Relaxed surfaces of Ti9O17 (P-1)

Miller indices refer to the conventional cell with roughly a = 5.5 Å, b = 7.1 Å, c = 14.7 Å, alpha = 96.6°, beta = 90.4°, gamma = 108.5°. A slab's termination, or an adsorbate's site, needn't be the most stable one. Unless it was free, the lattice is the bulk crystal's, which may come from another functional.

A (10-4) slab with CO added as an adsorbate (CO103Ti54, net moment 2 μB), relaxed in r2SCAN+U with the first 49 atoms held:
158
Lattice="7.1381 0 0 -1.532 25.0703 0 0 0 24.0797" pbc="T T F"
O 5.327 3.979 6.199
O 6.57 6.709 6.18
O 4.152 1.293 6.365
O -0.279 11.093 6.519
O 1.424 23.646 6.515
O -0.914 18.236 6.746
O 0.243 20.955 6.686
O 3.048 10.035 6.85
O 4.374 12.634 6.865
O 5.128 15.462 6.875
O 5.33 8.909 7.024
O 1.819 7.324 7.146
Ti 5.07 10.882 7.12
O 4.068 6.283 7.158
O 2.885 3.554 7.336
O 0.643 4.547 7.289
Ti 5.89 5.326 7.26
Ti 4.742 2.748 7.401
Ti -0.106 7.887 7.432
Ti 3.578 8.176 7.392
Ti 1.335 10.792 7.381
Ti 3.548 0.059 7.481
O 1.686 0.843 7.485
O 6.584 1.849 7.462
Ti 2.366 5.451 7.549
Ti 1.171 2.739 7.712
O 3.677 17.837 7.745
O 4.882 20.529 7.739
Ti 0.806 22.435 7.655
O -1.048 23.219 7.662
O 3.847 24.226 7.663
Ti 5.462 17.043 7.832
Ti -0.419 19.711 7.778
Ti 7.108 0.04 7.895
Ti 4.448 14.138 7.872
O 2.633 21.531 7.865
O 2.613 15.154 7.953
O 1.429 18.842 8.037
Ti 4.375 22.415 8.09
Ti 0.931 14.152 8.155
Ti 3.187 19.715 8.192
O 1.632 12.341 8.251
O 0.215 16.148 8.34
Ti 1.952 17.027 8.311
O 0.726 9.499 8.444
O 5.341 4.134 8.745
O 6.525 6.781 8.703
O 6.184 13.628 8.715
O 4.124 1.424 8.9
O 5.078 10.938 8.906
O 1.333 23.795 9.07
O 3.65 8.274 9.159
O 2.395 5.509 9.322
O 5.996 18.371 9.28
O 0.045 21.051 9.261
O 1.191 2.794 9.511
O 4.885 15.73 9.496
O 0.002 0.139 9.693
O 3.689 13.284 9.782
O 4.41 22.447 9.871
O 3.29 19.694 9.981
O 1.233 14.296 10.124
O 2.323 16.983 10.064
Ti 5.564 12.37 10.207
O 2.53 10.54 10.336
Ti -0.547 15.288 10.253
Ti 4.36 9.716 10.408
O 0.242 11.557 10.43
Ti 3.142 15.106 10.441
Ti 1.99 12.349 10.48
Ti 3.049 6.95 10.608
O 1.252 7.781 10.593
O 6.118 8.871 10.555
Ti 4.163 1.571 10.735
O 4.854 6.132 10.72
Ti 0.744 9.667 10.668
O 5.955 2.361 10.843
O 3.616 3.427 10.809
Ti 1.81 4.242 10.784
Ti 5.38 4.287 10.834
O 0.027 5.074 10.76
Ti 6.636 6.961 10.818
Ti 0.581 1.58 10.944
Ti 1.364 23.944 10.893
O 2.371 0.751 10.954
O 3.142 24.741 11.006
Ti -0.989 18.471 11.134
Ti 0.088 21.215 11.072
O 1.886 22.041 11.123
O -0.405 23.085 11.232
Ti 4.936 23.951 11.155
Ti 3.619 21.248 11.299
O -0.259 16.602 11.419
Ti 2.669 18.408 11.353
O 0.875 19.39 11.376
O 5.962 13.948 11.479
O 5.462 20.38 11.635
O 4.85 11.238 11.692
O 3.684 8.445 11.857
O 4.356 17.873 11.907
O 2.432 5.662 12.067
O 1.212 2.94 12.228
O 3.279 15.191 12.248
O 2.065 12.569 12.287
O 0.027 0.326 12.39
O 0.787 9.796 12.49
O 4.182 22.701 12.599
O 6.653 7.093 12.661
O 5.428 4.359 12.794
O 2.995 19.93 12.767
O 4.248 1.737 12.864
O 1.937 17.491 12.86
O 1.381 24.095 13.094
Ti 6.106 13.922 13.329
O -0.658 18.593 13.269
O 0.44 21.191 13.314
Ti 4.885 11.236 13.483
Ti 1.155 19.32 13.492
Ti 3.697 8.509 13.628
O 0.67 14.701 13.587
Ti 3.823 16.535 13.644
Ti 0.208 16.685 13.611
Ti 4.754 19.514 13.603
O -0.491 12.101 13.664
Ti 2.464 5.802 13.834
O 4.396 13.103 13.809
Ti 2.499 13.901 13.774
O 5.542 15.753 13.796
O 5.422 9.394 13.891
O 3.173 10.393 13.878
Ti 1.329 11.18 13.895
Ti 1.261 3.087 14.026
O 1.962 7.688 14.044
Ti 3.743 0.625 14.124
O 4.202 6.671 14.074
Ti 0.11 8.499 14.06
Ti 0.766 22.76 14.13
Ti 0.084 0.359 14.187
O 0.743 4.95 14.215
Ti 6.032 5.822 14.177
Ti 4.861 3.197 14.322
O 2.986 3.96 14.278
O 1.825 1.202 14.432
O 6.719 2.241 14.433
Ti 4.166 22.736 14.398
O 3.932 24.706 14.521
O 4.075 18.157 14.558
O 4.84 20.988 14.637
O -0.931 23.566 14.672
O 2.983 15.432 14.752
O 1.917 12.628 14.882
O 0.7 9.961 15.035
O 2.392 22.523 14.989
O 6.641 7.237 15.189
C 0.791 17.941 15.205
O 4.212 1.807 15.385
O 5.441 4.553 15.354
O 1.063 19.034 15.627

A (10-4) slab with CO added as an adsorbate (CO103Ti54, net moment 2 μB), relaxed in r2SCAN+U with the first 49 atoms held:
158
Lattice="7.1381 0 0 -1.532 25.0703 0 0 0 24.0797" pbc="T T F"
O 5.327 3.979 6.199
O 6.57 6.709 6.18
O 4.152 1.293 6.365
O -0.279 11.093 6.519
O 1.424 23.646 6.515
O -0.914 18.236 6.746
O 0.243 20.955 6.686
O 3.048 10.035 6.85
O 4.374 12.634 6.865
O 5.128 15.462 6.875
O 5.33 8.909 7.024
O 1.819 7.324 7.146
Ti 5.07 10.882 7.12
O 4.068 6.283 7.158
O 2.885 3.554 7.336
O 0.643 4.547 7.289
Ti 5.89 5.326 7.26
Ti 4.742 2.748 7.401
Ti -0.106 7.887 7.432
Ti 3.578 8.176 7.392
Ti 1.335 10.792 7.381
Ti 3.548 0.059 7.481
O 1.686 0.843 7.485
O 6.584 1.849 7.462
Ti 2.366 5.451 7.549
Ti 1.171 2.739 7.712
O 3.677 17.837 7.745
O 4.882 20.529 7.739
Ti 0.806 22.435 7.655
O -1.048 23.219 7.662
O 3.847 24.226 7.663
Ti 5.462 17.043 7.832
Ti -0.419 19.711 7.778
Ti 7.108 0.04 7.895
Ti 4.448 14.138 7.872
O 2.633 21.531 7.865
O 2.613 15.154 7.953
O 1.429 18.842 8.037
Ti 4.375 22.415 8.09
Ti 0.931 14.152 8.155
Ti 3.187 19.715 8.192
O 1.632 12.341 8.251
O 0.215 16.148 8.34
Ti 1.952 17.027 8.311
O 0.726 9.499 8.444
O 5.341 4.134 8.745
O 6.525 6.781 8.703
O 6.184 13.628 8.715
O 4.124 1.424 8.9
O 5.079 10.944 8.908
O 1.341 23.796 9.072
O 3.647 8.27 9.158
O 2.394 5.513 9.321
O 5.996 18.371 9.293
O 0.05 21.057 9.262
O 1.191 2.793 9.51
O 4.846 15.729 9.482
O 0.004 0.135 9.694
O 3.693 13.284 9.794
O 4.428 22.459 9.874
O 3.313 19.709 9.975
O 1.251 14.258 10.134
O 2.31 16.964 10.057
Ti 5.562 12.389 10.228
Ti -0.574 15.213 10.156
O 2.525 10.537 10.338
Ti 4.35 9.722 10.399
O 0.242 11.56 10.43
Ti 1.996 12.366 10.477
Ti 3.131 15.116 10.452
Ti 3.042 6.955 10.609
O 1.248 7.787 10.598
O 6.115 8.874 10.554
Ti 4.157 1.578 10.736
O 4.851 6.136 10.72
Ti 0.738 9.685 10.664
O 5.955 2.364 10.847
O 3.617 3.431 10.809
Ti 1.809 4.246 10.782
Ti 5.383 4.295 10.82
O 0.024 5.081 10.761
Ti 6.635 6.974 10.816
Ti 0.574 1.576 10.948
Ti 1.38 23.942 10.889
O 2.377 0.749 10.961
O 3.151 24.745 11.014
Ti -1.012 18.503 11.126
Ti 0.091 21.231 11.058
O 1.892 22.042 11.15
O -0.396 23.095 11.234
Ti 4.942 23.96 11.159
Ti 3.652 21.242 11.311
Ti 2.691 18.428 11.384
O 0.853 19.384 11.425
O -0.222 16.647 11.521
O 5.919 13.897 11.553
O 4.846 11.226 11.702
O 5.503 20.374 11.684
O 3.676 8.45 11.862
O 2.429 5.667 12.07
O 4.379 17.876 12.055
O 1.215 2.943 12.231
O 2.062 12.579 12.296
O 3.249 15.253 12.274
O 0.028 0.325 12.406
O 0.777 9.814 12.494
O 4.213 22.716 12.625
O 6.65 7.105 12.663
O 5.429 4.373 12.8
O 3.078 19.974 12.819
O 4.255 1.751 12.873
O 1.393 24.122 13.115
O 1.871 17.528 13.182
Ti 6.061 13.908 13.341
Ti 0.139 16.622 13.291
Ti 1.213 19.503 13.411
O 0.425 21.239 13.356
Ti 4.882 11.217 13.487
O 0.663 14.786 13.502
O -0.596 18.497 13.497
Ti 3.682 8.513 13.63
O -0.516 12.105 13.697
Ti 3.774 16.574 13.71
Ti 4.788 19.471 13.681
Ti 2.461 5.809 13.835
O 4.364 13.106 13.828
Ti 2.522 13.898 13.763
O 5.539 15.78 13.811
O 5.412 9.397 13.896
O 3.161 10.406 13.895
Ti 1.318 11.19 13.894
Ti 1.267 3.097 14.024
O 1.953 7.697 14.048
Ti 3.755 0.654 14.143
O 4.197 6.683 14.077
Ti 0.108 8.506 14.06
Ti 0.074 0.384 14.202
O 0.742 4.961 14.218
Ti 6.031 5.835 14.173
Ti 0.776 22.827 14.165
Ti 4.866 3.223 14.321
O 2.988 3.972 14.281
O 1.828 1.217 14.445
O 6.719 2.256 14.438
Ti 4.188 22.732 14.412
O 3.935 24.711 14.547
O 4.083 18.165 14.682
O 4.868 20.997 14.679
O -0.918 23.592 14.714
O 2.98 15.409 14.801
O 1.863 12.674 14.875
O 0.694 9.973 15.038
O 2.389 22.522 15.016
O 6.639 7.251 15.19
O 4.22 1.832 15.4
O 5.441 4.572 15.359
C 0.484 16.629 15.754
O 0.57 16.496 16.864

A (10-4) slab with CO added as an adsorbate (CO103Ti54, net moment 2 μB), relaxed in r2SCAN+U with the first 49 atoms held:
158
Lattice="7.1381 0 0 -1.532 25.0703 0 0 0 24.0797" pbc="T T F"
O 5.327 3.979 6.199
O 6.57 6.709 6.18
O 4.152 1.293 6.365
O -0.279 11.093 6.519
O 1.424 23.646 6.515
O -0.914 18.236 6.746
O 0.243 20.955 6.686
O 3.048 10.035 6.85
O 4.374 12.634 6.865
O 5.128 15.462 6.875
O 5.33 8.909 7.024
O 1.819 7.324 7.146
Ti 5.07 10.882 7.12
O 4.068 6.283 7.158
O 2.885 3.554 7.336
O 0.643 4.547 7.289
Ti 5.89 5.326 7.26
Ti 4.742 2.748 7.401
Ti -0.106 7.887 7.432
Ti 3.578 8.176 7.392
Ti 1.335 10.792 7.381
Ti 3.548 0.059 7.481
O 1.686 0.843 7.485
O 6.584 1.849 7.462
Ti 2.366 5.451 7.549
Ti 1.171 2.739 7.712
O 3.677 17.837 7.745
O 4.882 20.529 7.739
Ti 0.806 22.435 7.655
O -1.048 23.219 7.662
O 3.847 24.226 7.663
Ti 5.462 17.043 7.832
Ti -0.419 19.711 7.778
Ti 7.108 0.04 7.895
Ti 4.448 14.138 7.872
O 2.633 21.531 7.865
O 2.613 15.154 7.953
O 1.429 18.842 8.037
Ti 4.375 22.415 8.09
Ti 0.931 14.152 8.155
Ti 3.187 19.715 8.192
O 1.632 12.341 8.251
O 0.215 16.148 8.34
Ti 1.952 17.027 8.311
O 0.726 9.499 8.444
O 5.341 4.134 8.745
O 6.525 6.781 8.703
O 6.184 13.628 8.715
O 4.124 1.424 8.9
O 5.078 10.948 8.912
O 1.34 23.796 9.074
O 3.652 8.282 9.158
O 2.394 5.51 9.32
O 5.99 18.378 9.287
O 0.05 21.053 9.267
O 1.191 2.792 9.51
O 4.844 15.733 9.477
O 0.004 0.134 9.694
O 3.694 13.285 9.801
O 4.427 22.458 9.875
O 3.314 19.71 9.977
O 1.254 14.259 10.132
Ti -0.576 15.202 10.134
O 2.314 16.967 10.056
O 2.528 10.542 10.34
Ti 5.552 12.376 10.251
Ti 4.355 9.737 10.413
O 0.242 11.562 10.429
Ti 1.996 12.368 10.479
Ti 3.133 15.12 10.455
Ti 3.041 6.956 10.6
O 1.247 7.786 10.59
O 6.115 8.875 10.555
Ti 4.159 1.58 10.736
O 4.852 6.135 10.717
Ti 0.74 9.687 10.659
O 5.955 2.364 10.846
O 3.618 3.431 10.809
Ti 1.808 4.246 10.782
Ti 5.384 4.298 10.819
O 0.024 5.079 10.758
Ti 6.635 6.977 10.811
Ti 0.574 1.577 10.947
Ti 1.38 23.946 10.888
O 2.377 0.749 10.962
O 3.15 24.744 11.014
Ti -1.025 18.524 11.113
Ti 0.095 21.235 11.061
O 1.892 22.042 11.15
O -0.396 23.094 11.236
Ti 4.94 23.96 11.16
Ti 3.65 21.244 11.315
Ti 2.69 18.433 11.388
O 0.85 19.383 11.439
O 5.928 13.906 11.546
O -0.21 16.663 11.475
O 4.859 11.23 11.737
O 5.505 20.379 11.696
O 3.672 8.447 11.846
O 2.429 5.667 12.065
O 4.378 17.885 12.058
O 1.216 2.943 12.23
O 2.062 12.588 12.296
O 3.241 15.272 12.278
O 0.028 0.324 12.405
O 0.785 9.812 12.49
O 4.211 22.718 12.626
O 6.657 7.098 12.659
O 5.43 4.372 12.798
O 3.076 19.978 12.825
O 4.256 1.751 12.873
O 1.393 24.12 13.117
Ti 0.118 16.629 13.225
O 1.85 17.531 13.222
Ti 6.069 13.915 13.334
Ti 1.199 19.494 13.425
O 0.436 21.238 13.363
O 0.669 14.814 13.516
O -0.594 18.471 13.519
Ti 3.685 8.508 13.612
Ti 4.888 11.22 13.555
O -0.49 12.13 13.674
Ti 3.776 16.579 13.726
Ti 4.777 19.474 13.687
Ti 2.463 5.807 13.831
O 4.374 13.14 13.806
Ti 2.517 13.915 13.765
O 5.553 15.806 13.798
O 5.414 9.369 13.866
O 3.154 10.39 13.886
Ti 1.323 11.194 13.879
Ti 1.268 3.097 14.025
O 1.955 7.694 14.047
Ti 0.115 8.5 14.049
Ti 3.756 0.655 14.145
O 4.199 6.679 14.07
Ti 0.076 0.384 14.202
O 0.743 4.959 14.217
Ti 6.033 5.834 14.169
Ti 0.779 22.83 14.172
Ti 4.868 3.223 14.32
O 2.99 3.972 14.279
O 1.829 1.217 14.446
O 6.721 2.256 14.438
Ti 4.186 22.735 14.416
O 3.937 24.714 14.547
O 4.077 18.172 14.688
O 4.866 21.001 14.684
O -0.916 23.594 14.716
O 3.006 15.403 14.809
O 1.89 12.662 14.874
O 0.67 9.988 15.03
O 2.388 22.531 15.026
O 6.641 7.253 15.186
O 4.221 1.833 15.401
O 5.443 4.573 15.357
C 5.091 11.31 16.026
O 5.212 11.351 17.14

A (10-4) slab with CO added as an adsorbate (CO103Ti54, net moment 2 μB), relaxed in r2SCAN+U with the first 49 atoms held:
158
Lattice="7.1381 0 0 -1.532 25.0703 0 0 0 24.0797" pbc="T T F"
O 5.327 3.979 6.199
O 6.57 6.709 6.18
O 4.152 1.293 6.365
O -0.279 11.093 6.519
O 1.424 23.646 6.515
O -0.914 18.236 6.746
O 0.243 20.955 6.686
O 3.048 10.035 6.85
O 4.374 12.634 6.865
O 5.128 15.462 6.875
O 5.33 8.909 7.024
O 1.819 7.324 7.146
Ti 5.07 10.882 7.12
O 4.068 6.283 7.158
O 2.885 3.554 7.336
O 0.643 4.547 7.289
Ti 5.89 5.326 7.26
Ti 4.742 2.748 7.401
Ti -0.106 7.887 7.432
Ti 3.578 8.176 7.392
Ti 1.335 10.792 7.381
Ti 3.548 0.059 7.481
O 1.686 0.843 7.485
O 6.584 1.849 7.462
Ti 2.366 5.451 7.549
Ti 1.171 2.739 7.712
O 3.677 17.837 7.745
O 4.882 20.529 7.739
Ti 0.806 22.435 7.655
O -1.048 23.219 7.662
O 3.847 24.226 7.663
Ti 5.462 17.043 7.832
Ti -0.419 19.711 7.778
Ti 7.108 0.04 7.895
Ti 4.448 14.138 7.872
O 2.633 21.531 7.865
O 2.613 15.154 7.953
O 1.429 18.842 8.037
Ti 4.375 22.415 8.09
Ti 0.931 14.152 8.155
Ti 3.187 19.715 8.192
O 1.632 12.341 8.251
O 0.215 16.148 8.34
Ti 1.952 17.027 8.311
O 0.726 9.499 8.444
O 5.341 4.134 8.745
O 6.525 6.781 8.703
O 6.184 13.628 8.715
O 4.124 1.424 8.9
O 5.082 10.946 8.908
O 1.339 23.802 9.067
O 3.649 8.271 9.158
O 2.394 5.514 9.321
O 5.983 18.375 9.284
O 0.044 21.042 9.271
O 1.189 2.795 9.511
O 4.847 15.731 9.481
O 0 0.143 9.692
O 3.696 13.285 9.794
O 4.418 22.441 9.877
O 3.311 19.695 9.978
O 1.253 14.26 10.133
Ti -0.576 15.201 10.146
O 2.316 16.965 10.058
Ti 5.566 12.388 10.232
O 2.53 10.538 10.337
Ti 4.353 9.721 10.399
O 0.246 11.562 10.432
Ti 2 12.364 10.477
Ti 3.135 15.116 10.452
Ti 3.044 6.955 10.608
O 1.25 7.788 10.598
O 6.117 8.876 10.555
Ti 4.159 1.576 10.734
O 4.853 6.137 10.72
Ti 0.741 9.683 10.664
O 5.955 2.367 10.847
O 3.617 3.433 10.808
Ti 1.808 4.247 10.782
Ti 5.38 4.294 10.822
O 0.025 5.081 10.762
Ti 6.636 6.972 10.816
Ti 0.576 1.577 10.945
Ti 1.372 23.944 10.882
O 2.373 0.755 10.955
O 3.146 24.748 11.01
Ti -1.021 18.536 11.097
Ti 0.092 21.23 11.081
O 1.892 22.045 11.128
Ti 4.937 23.952 11.15
O -0.401 23.103 11.21
Ti 3.627 21.228 11.316
Ti 2.657 18.424 11.403
O 0.844 19.373 11.438
O -0.218 16.677 11.481
O 5.932 13.899 11.562
O 4.853 11.225 11.704
O 5.48 20.363 11.707
O 3.679 8.45 11.862
O 2.43 5.666 12.07
O 4.39 17.928 12.073
O 1.212 2.942 12.23
O 2.075 12.583 12.294
O 3.281 15.254 12.272
O 0.025 0.325 12.397
O 0.783 9.815 12.495
O 4.203 22.71 12.61
O 6.652 7.105 12.664
O 5.427 4.373 12.799
O 4.248 1.753 12.869
O 3.002 19.976 12.868
O 1.381 24.126 13.104
Ti 0.154 16.606 13.222
O 1.883 17.467 13.191
O 0.405 21.29 13.257
Ti 6.072 13.909 13.352
Ti 4.894 11.214 13.488
O 0.687 14.803 13.494
Ti 1.191 19.487 13.508
Ti 3.686 8.511 13.63
O -0.526 18.513 13.584
O -0.503 12.108 13.696
Ti 3.781 16.568 13.72
Ti 4.776 19.467 13.679
Ti 2.462 5.805 13.835
O 4.38 13.106 13.829
Ti 2.536 13.896 13.766
O 5.576 15.802 13.801
O 5.418 9.396 13.895
O 3.17 10.406 13.894
Ti 1.327 11.183 13.894
Ti 1.261 3.094 14.024
O 1.957 7.696 14.047
Ti 3.745 0.648 14.133
O 4.198 6.681 14.076
Ti 0.112 8.499 14.061
Ti 0.759 22.814 14.14
Ti 0.069 0.377 14.192
O 0.74 4.959 14.217
Ti 6.03 5.829 14.172
Ti 4.862 3.215 14.321
O 2.984 3.969 14.28
O 1.819 1.215 14.442
O 6.713 2.253 14.433
Ti 4.171 22.734 14.399
O 3.924 24.711 14.531
O 4.107 18.159 14.691
O 4.855 20.988 14.669
O -0.936 23.587 14.698
O 3.02 15.392 14.805
O 1.876 12.671 14.872
O 0.7 9.971 15.037
O 2.387 22.512 14.992
O 6.64 7.247 15.19
O 4.212 1.826 15.394
O 5.439 4.568 15.357
C 1.658 19.569 15.696
O 1.896 19.59 16.797
